Relaxed point defects in Ti5B6 (Cmmm)

Each is one defect in a periodic cell, named by the atoms that it adds and removes. Nearby atoms may have rearranged, and its site needn't be the most stable one. Unless it was free, the lattice is the bulk crystal's, which may come from another functional.

One interstitial O atom (B54OTi45), relaxed in r2SCAN with the lattice free:
100
Lattice="9.112 0 0 0 0 9.7812 -4.556 -11.1865 0" pbc="T T T"
Ti -4.549 -11.178 0.012
Ti 1.517 -11.178 0.012
Ti -3.038 -8.636 0.011
Ti 0.006 -8.636 0.011
Ti 3.04 -8.623 0.011
B 0.008 -6.079 0.002
B 3.04 -6.072 0.004
B 6.072 -6.079 0.002
Ti 7.596 -2.541 0.01
Ti 3.04 -0.003 0.008
B -3.034 -10.302 1.632
B 0.002 -10.302 1.632
B 3.04 -10.296 1.632
B -1.516 -9.37 1.632
B 1.521 -9.366 1.632
B 4.559 -9.366 1.632
Ti -1.516 -6.821 1.632
Ti 1.524 -6.821 1.632
Ti 4.556 -6.821 1.632
Ti -0.005 -4.354 1.632
Ti 3.04 -4.351 1.632
Ti 6.084 -4.354 1.632
B 0.003 -1.816 1.632
B 3.04 -1.822 1.632
B 6.077 -1.816 1.632
B 1.523 -0.889 1.632
B 4.557 -0.889 1.632
B 7.596 -0.88 1.632
Ti -4.549 -11.178 3.251
Ti 1.517 -11.178 3.251
Ti -3.038 -8.636 3.252
Ti 0.006 -8.636 3.252
Ti 3.04 -8.623 3.252
B 0.008 -6.079 3.261
B 3.04 -6.072 3.259
B 6.072 -6.079 3.261
B -1.516 -5.095 3.284
B 1.516 -5.093 3.27
B 4.564 -5.093 3.27
Ti 1.514 -2.556 3.266
Ti 4.565 -2.556 3.266
Ti 7.596 -2.541 3.253
Ti 3.04 -0.003 3.255
Ti -1.516 -6.914 4.815
B 7.596 -0.835 4.844
B -3.033 -10.299 4.879
B 0.001 -10.299 4.879
B 3.04 -10.275 4.878
B -1.516 -9.377 4.883
B 1.521 -9.358 4.883
B 4.559 -9.358 4.883
Ti 1.537 -6.847 4.874
Ti 4.543 -6.847 4.874
Ti -0.021 -4.388 4.935
Ti 3.04 -4.358 4.887
Ti 6.101 -4.388 4.935
B 0.001 -1.784 4.888
B 3.04 -1.814 4.886
B 6.079 -1.784 4.888
B 1.523 -0.877 4.884
B 4.557 -0.877 4.884
Ti -1.516 -11.183 6.522
Ti 1.51 -11.147 6.522
Ti 4.57 -11.147 6.522
Ti -3.04 -8.658 6.522
Ti 0.008 -8.658 6.522
Ti 3.04 -8.634 6.522
B 0.047 -6.244 6.522
B 6.033 -6.244 6.522
B 3.04 -6.08 6.522
B -1.516 -5.538 6.522
B 1.506 -5.139 6.522
B 4.574 -5.139 6.522
O -1.516 -4.121 6.522
Ti 1.552 -2.522 6.522
Ti 4.528 -2.522 6.522
Ti 7.596 -2.3 6.522
Ti -0.021 -4.388 8.109
Ti 6.101 -4.388 8.109
B -3.033 -10.299 8.165
B 0.001 -10.299 8.165
B 3.04 -10.275 8.166
B -1.516 -9.377 8.161
B 1.521 -9.358 8.161
B 4.559 -9.358 8.161
Ti -1.516 -6.914 8.229
Ti 1.537 -6.847 8.171
Ti 4.543 -6.847 8.171
Ti 3.04 -4.358 8.157
B 0.001 -1.784 8.156
B 3.04 -1.814 8.159
B 6.079 -1.784 8.156
B 1.523 -0.877 8.16
B 4.557 -0.877 8.16
B 7.596 -0.835 8.2
B -1.516 -5.095 9.76
B 1.516 -5.093 9.774
B 4.564 -5.093 9.774
Ti 1.514 -2.556 9.779
Ti 4.565 -2.556 9.779
